Relaxed structures from a DFT study of these cases:
- the reaction Zr(HCOO)* + F* + HCOOH(g) → Zr(HCOO)2* + HF(g) at a top Zr atom (originally bonded to already come out onto the surface, 6.4 Å from its site, and has 6 F) on fluorinated monoclinic ZrO2(-111), with 18.0 F per nm²
- the reaction Zr(HCOO)2* + 2 F* → Zr vacancy + ZrF2(HCOO)2(g) at a top Zr atom (originally bonded to already come out onto the surface, 6.4 Å from its site, and has 6 F) on fluorinated monoclinic ZrO2(-111), with 18.0 F per nm²
- the reaction Zr* + 4 F* → Zr vacancy + ZrF4(g) at a top Zr atom (originally bonded to already come out onto the surface, 6.4 Å from its site, and has 6 F) on fluorinated monoclinic ZrO2(-111), with 18.0 F per nm²
- the reaction Zr* + 4 F* + 2 HCOOH(g) → Zr vacancy + ZrF2(HCOO)2(g) + 2 HF(g) at a top Zr atom (originally bonded to already come out onto the surface, 6.4 Å from its site, and has 6 F) on fluorinated monoclinic ZrO2(-111), with 18.0 F per nm²
- a top Zr atom (originally bonded to already come out onto the surface, 6.4 Å from its site, and has 6 F) carrying 1 HCOO (the surface has 1 F fewer) on fluorinated monoclinic ZrO2(-111), with 18.0 F per nm²
- a top Zr atom (originally bonded to already come out onto the surface, 6.4 Å from its site, and has 6 F) carrying 2 HCOO (the surface has 2 F fewer) on fluorinated monoclinic ZrO2(-111), with 18.0 F per nm²

They can include metastable forms and reference structures, such as a clean host or a free molecule. Learned potentials proposed many of the starting structures, and made any amorphous part.

A slab (C2F46H2O52Zr36), relaxed in r2SCAN+rVV10 with the first 48 atoms held:
138
Lattice="11.9703 0 0 -4.9808 11.1149 0 0 0 30" pbc="T T F"
F 9.416 1.998 6.005
F 3.769 5.708 6.004
F -1.879 9.416 6
F 6.556 1.361 6.582
F 0.907 5.067 6.582
F 7.224 8.771 6.582
F 2.499 2.951 6.812
F 8.819 6.657 6.812
F 3.168 10.36 6.813
F -0.054 2.424 6.918
F 6.268 6.127 6.92
F 0.618 9.832 6.919
F 1.662 0.015 7.116
F 7.983 3.722 7.116
F 2.332 7.427 7.116
F 10.669 0.321 7.457
F 5.018 4.027 7.457
F -0.633 7.733 7.457
Zr 9.733 2.516 7.792
Zr 4.082 6.221 7.793
Zr -1.568 9.925 7.79
O 4.276 0.652 7.855
O -1.375 4.358 7.854
O 4.945 8.062 7.856
Zr 6.382 0.217 8.083
Zr 0.73 3.923 8.081
Zr 7.05 7.628 8.082
Zr 3.832 2.529 8.253
Zr -1.818 6.235 8.253
Zr 4.502 9.94 8.254
F 8.421 0.907 8.529
F 2.77 4.612 8.528
F -2.88 8.319 8.529
Zr 0.496 0.382 8.725
Zr 6.815 4.087 8.724
Zr 1.165 7.793 8.724
F 1.828 2.098 8.913
F 8.149 5.802 8.914
F 2.499 9.507 8.915
O 5.924 2.207 8.965
O 0.273 5.912 8.964
O 6.593 9.617 8.966
O -0.662 2.122 9.224
O 5.658 5.827 9.225
O 0.008 9.533 9.225
O 8.57 3.279 9.473
O 2.92 6.984 9.473
O -2.73 10.69 9.473
O 3.837 2.945 10.206
O -1.807 6.658 10.208
O 4.534 10.411 10.188
O 6.661 0.23 10.531
O 1.01 3.941 10.554
O 7.339 7.634 10.557
O 0.234 0.308 10.825
O 6.555 4.012 10.819
O 0.899 7.704 10.844
Zr 5.549 2.029 11.137
Zr 6.223 9.432 11.146
Zr -0.12 5.746 11.179
O 4.912 7.866 11.247
O 4.253 0.464 11.339
Zr -0.257 2.354 11.293
O -1.404 4.151 11.319
Zr 6.037 6.075 11.35
Zr 0.405 9.773 11.347
Zr 8.617 3.549 11.485
Zr 2.968 7.251 11.516
Zr -2.684 10.968 11.543
O 9.764 1.746 11.636
O 4.066 5.44 11.565
O -1.563 9.159 11.586
Zr 8.451 0.151 11.764
Zr 2.8 3.856 11.808
Zr -2.841 7.579 11.799
O 1.779 1.892 12.11
O 8.097 5.576 12.102
O 2.484 9.306 12.052
O 7.35 2 12.311
O -3.962 9.406 12.348
O 1.667 5.681 12.396
O 4.549 2.968 12.682
O -1.175 6.616 12.715
O 5.114 10.25 12.662
F -0.169 2.795 13.346
O 6.026 6.437 13.409
O 0.51 10.096 13.393
O 3.283 7.405 13.638
O 2.68 0.039 13.749
F 8.86 3.727 13.681
O 8.098 0.034 13.948
O 2.467 3.749 13.949
O -3.265 7.476 13.921
O 0.135 0.206 14.079
Zr 7.704 5.568 14.189
F 0.771 7.6 14.159
Zr 2.206 9.204 14.172
Zr 1.449 1.735 14.258
O 6.573 3.883 14.533
Zr 7.58 2.042 14.608
F 0.055 5.289 14.635
Zr 2.055 5.75 14.59
F 6.282 8.855 14.588
Zr -3.565 9.516 14.617
Zr 5.245 10.903 14.649
O 5.666 1.447 14.669
Zr 4.589 3.384 14.703
F 9.768 1.74 14.779
Zr -1.266 7.046 14.803
O -1.542 9.06 14.965
Zr -0.562 10.937 15.049
O 4.077 5.341 15.107
Zr 4.889 7.194 15.196
F 4.013 9.257 15.326
F 3.295 1.838 15.362
F 9.386 5.564 15.451
F 0.655 2.72 15.808
F 6.735 6.327 15.819
F 1.21 9.902 15.797
F 2.552 7.335 15.878
O 1.577 0.183 16.113
F -3.834 8.673 16.33
F 7.8 1.798 16.477
F -0.436 7.017 16.527
F 5.809 10.779 16.488
F 1.732 4.92 16.551
O 5.09 3.238 16.797
F -0.746 11.103 16.95
F 4.928 7.501 17.059
C 1.273 0.23 17.352
C 4.424 3.012 17.837
Zr 1.07 3.417 17.836
F -0.81 3.657 17.799
O 3.173 2.992 17.878
H -3.793 10.389 17.873
O 1.074 1.283 17.996
H 4.98 2.824 18.762
F 1.266 4.165 19.561

A slab (C2F46H2O52Zr36), relaxed in r2SCAN+rVV10 with the first 48 atoms held:
138
Lattice="11.9703 0 0 -4.9808 11.1149 0 0 0 30" pbc="T T F"
F 9.416 1.998 6.005
F 3.769 5.708 6.004
F -1.879 9.416 6
F 6.556 1.361 6.582
F 0.907 5.067 6.582
F 7.224 8.771 6.582
F 2.499 2.951 6.812
F 8.819 6.657 6.812
F 3.168 10.36 6.813
F -0.054 2.424 6.918
F 6.268 6.127 6.92
F 0.618 9.832 6.919
F 1.662 0.015 7.116
F 7.983 3.722 7.116
F 2.332 7.427 7.116
F 10.669 0.321 7.457
F 5.018 4.027 7.457
F -0.633 7.733 7.457
Zr 9.733 2.516 7.792
Zr 4.082 6.221 7.793
Zr -1.568 9.925 7.79
O 4.276 0.652 7.855
O -1.375 4.358 7.854
O 4.945 8.062 7.856
Zr 6.382 0.217 8.083
Zr 0.73 3.923 8.081
Zr 7.05 7.628 8.082
Zr 3.832 2.529 8.253
Zr -1.818 6.235 8.253
Zr 4.502 9.94 8.254
F 8.421 0.907 8.529
F 2.77 4.612 8.528
F -2.88 8.319 8.529
Zr 0.496 0.382 8.725
Zr 6.815 4.087 8.724
Zr 1.165 7.793 8.724
F 1.828 2.098 8.913
F 8.149 5.802 8.914
F 2.499 9.507 8.915
O 5.924 2.207 8.965
O 0.273 5.912 8.964
O 6.593 9.617 8.966
O -0.662 2.122 9.224
O 5.658 5.827 9.225
O 0.008 9.533 9.225
O 8.57 3.279 9.473
O 2.92 6.984 9.473
O -2.73 10.69 9.473
O 3.837 2.947 10.214
O -1.809 6.635 10.207
O 4.528 10.403 10.187
O 6.665 0.255 10.546
O 7.327 7.634 10.528
O 1.013 3.928 10.553
O 0.227 0.305 10.824
O 6.548 4.003 10.822
O 0.895 7.7 10.846
Zr 6.22 9.43 11.129
Zr 5.541 2.039 11.159
Zr -0.092 5.732 11.16
O 4.253 0.454 11.305
Zr -0.263 2.353 11.294
Zr 6.024 6.077 11.347
O 4.903 7.876 11.264
Zr 0.387 9.779 11.349
O -1.39 4.155 11.355
Zr 8.613 3.557 11.484
Zr 2.959 7.25 11.539
Zr -2.688 10.955 11.541
O 9.751 1.757 11.592
O 4.067 5.437 11.587
O -1.58 9.14 11.56
Zr 8.442 0.172 11.752
Zr 2.804 3.84 11.831
Zr -2.866 7.575 11.767
O 2.455 9.328 12.034
O 1.76 1.871 12.122
O 8.072 5.579 12.089
O -3.989 9.387 12.34
O 7.369 2.013 12.373
O 1.672 5.674 12.388
O 4.522 2.914 12.707
O -1.154 6.643 12.696
O 5.156 10.32 12.661
F -0.185 2.654 13.381
O 6.021 6.482 13.405
O 0.436 10.047 13.422
F 8.931 3.769 13.65
O 3.257 7.494 13.662
O -2.275 11.106 13.657
O 8.079 0.03 13.9
O -3.246 7.449 13.876
O 2.414 3.68 13.955
Zr 7.623 5.532 14.185
Zr 2.173 9.248 14.151
O 0.198 0.093 14.282
Zr 1.498 1.672 14.264
O 6.57 3.794 14.36
F 0.788 7.521 14.388
F -0.023 5.202 14.504
F 5.652 1.33 14.559
Zr 7.761 2.081 14.643
F 6.216 8.837 14.636
Zr -3.577 9.45 14.637
Zr 5.217 10.872 14.63
Zr 2.028 5.674 14.665
Zr -1.293 6.942 14.708
Zr 4.575 3.408 14.762
O 9.776 1.679 14.888
O 4.103 5.329 14.987
O -1.502 8.913 15.05
Zr 4.836 7.21 15.237
Zr -0.698 10.786 15.189
F 3.324 1.793 15.356
F 3.954 9.338 15.424
F 9.27 5.642 15.454
F 6.624 6.195 15.832
F 1.111 9.724 15.812
F 0.378 2.281 15.903
F 2.73 7.197 15.983
F -2.817 10.914 15.98
F 8.523 3.289 16.214
F 1.759 4.777 16.348
F 8.048 8.581 16.304
O 7.416 0.943 16.392
F 10.697 0.169 16.629
F 5.222 3.111 16.554
O -0.567 6.511 16.712
Zr 10.425 2.34 16.872
F 4.56 0.148 17.007
O -1.095 4.369 17.021
F 5.051 7.671 17.058
C -0.57 5.452 17.392
C 7.711 1.063 17.619
O 8.795 1.515 18.044
H 6.959 0.726 18.34
H -0.101 5.488 18.382
F -0.603 2.069 18.486

A slab (C2F46H2O52Zr36), relaxed in r2SCAN+rVV10 with the first 48 atoms held:
138
Lattice="11.9703 0 0 -4.9808 11.1149 0 0 0 30" pbc="T T F"
F 9.416 1.998 6.005
F 3.769 5.708 6.004
F -1.879 9.416 6
F 6.556 1.361 6.582
F 0.907 5.067 6.582
F 7.224 8.771 6.582
F 2.499 2.951 6.812
F 8.819 6.657 6.812
F 3.168 10.36 6.813
F -0.054 2.424 6.918
F 6.268 6.127 6.92
F 0.618 9.832 6.919
F 1.662 0.015 7.116
F 7.983 3.722 7.116
F 2.332 7.427 7.116
F 10.669 0.321 7.457
F 5.018 4.027 7.457
F -0.633 7.733 7.457
Zr 9.733 2.516 7.792
Zr 4.082 6.221 7.793
Zr -1.568 9.925 7.79
O 4.276 0.652 7.855
O -1.375 4.358 7.854
O 4.945 8.062 7.856
Zr 6.382 0.217 8.083
Zr 0.73 3.923 8.081
Zr 7.05 7.628 8.082
Zr 3.832 2.529 8.253
Zr -1.818 6.235 8.253
Zr 4.502 9.94 8.254
F 8.421 0.907 8.529
F 2.77 4.612 8.528
F -2.88 8.319 8.529
Zr 0.496 0.382 8.725
Zr 6.815 4.087 8.724
Zr 1.165 7.793 8.724
F 1.828 2.098 8.913
F 8.149 5.802 8.914
F 2.499 9.507 8.915
O 5.924 2.207 8.965
O 0.273 5.912 8.964
O 6.593 9.617 8.966
O -0.662 2.122 9.224
O 5.658 5.827 9.225
O 0.008 9.533 9.225
O 8.57 3.279 9.473
O 2.92 6.984 9.473
O -2.73 10.69 9.473
O 3.838 2.952 10.21
O -1.811 6.63 10.209
O 4.53 10.399 10.189
O 6.662 0.249 10.538
O 7.327 7.637 10.532
O 1.01 3.932 10.552
O 0.226 0.302 10.822
O 6.545 4.004 10.822
O 0.894 7.699 10.846
Zr 6.218 9.434 11.136
Zr 5.542 2.036 11.157
Zr -0.093 5.732 11.161
O 4.252 0.449 11.303
Zr -0.266 2.356 11.291
Zr 6.025 6.079 11.348
O 4.902 7.88 11.273
Zr 0.39 9.777 11.349
O -1.389 4.153 11.37
Zr 8.606 3.555 11.491
Zr 2.957 7.254 11.54
Zr -2.684 10.943 11.527
O 9.751 1.761 11.591
O 4.067 5.439 11.588
O -1.581 9.133 11.555
Zr 8.441 0.176 11.748
Zr 2.809 3.844 11.824
Zr -2.869 7.569 11.773
O 2.458 9.329 12.03
O 1.766 1.868 12.093
O 8.068 5.579 12.089
O -3.989 9.388 12.349
O 7.357 2.008 12.359
O 1.671 5.677 12.391
O 4.51 2.897 12.704
O -1.152 6.642 12.701
O 5.176 10.346 12.673
F -0.172 2.628 13.402
O 6.021 6.481 13.405
O 0.436 10.044 13.422
F 8.911 3.774 13.65
O 3.245 7.499 13.665
O -2.279 11.095 13.655
O 8.093 0.03 13.871
O 2.412 3.68 13.95
O -3.25 7.441 13.881
Zr 1.529 1.65 14.216
Zr 7.614 5.516 14.19
Zr 2.175 9.26 14.153
O 0.196 0.096 14.338
O 6.544 3.789 14.372
F 0.784 7.525 14.416
F -0.017 5.197 14.513
F 5.642 1.321 14.601
F 6.21 8.846 14.636
Zr -3.582 9.438 14.639
Zr 5.206 10.898 14.644
Zr 7.723 2.054 14.68
Zr 2.031 5.682 14.663
Zr -1.296 6.93 14.712
Zr 4.559 3.417 14.761
O 9.786 1.717 14.898
O 4.097 5.34 14.969
O -1.506 8.901 15.054
Zr 4.837 7.218 15.238
Zr -0.696 10.772 15.209
F 3.318 1.777 15.347
F 3.959 9.346 15.418
F 9.266 5.631 15.454
F 6.62 6.195 15.832
F 1.124 9.766 15.814
F 2.738 7.196 15.989
F -2.807 10.886 15.998
O 0.584 2.231 16.076
F 8.465 3.324 16.229
F 7.615 0.96 16.277
F 8.033 8.578 16.309
F 1.777 4.778 16.359
F 5.115 3.139 16.577
F 10.619 0.237 16.699
O -0.598 6.48 16.725
Zr 10.24 2.339 16.892
F 4.515 0.143 17.022
O -1.104 4.33 17.03
F 5.061 7.682 17.055
C 0.976 2.122 17.311
C -0.614 5.427 17.41
H 2.042 2.013 17.529
O 0.117 2.144 18.197
H -0.181 5.478 18.416
F 9.294 2.02 18.47
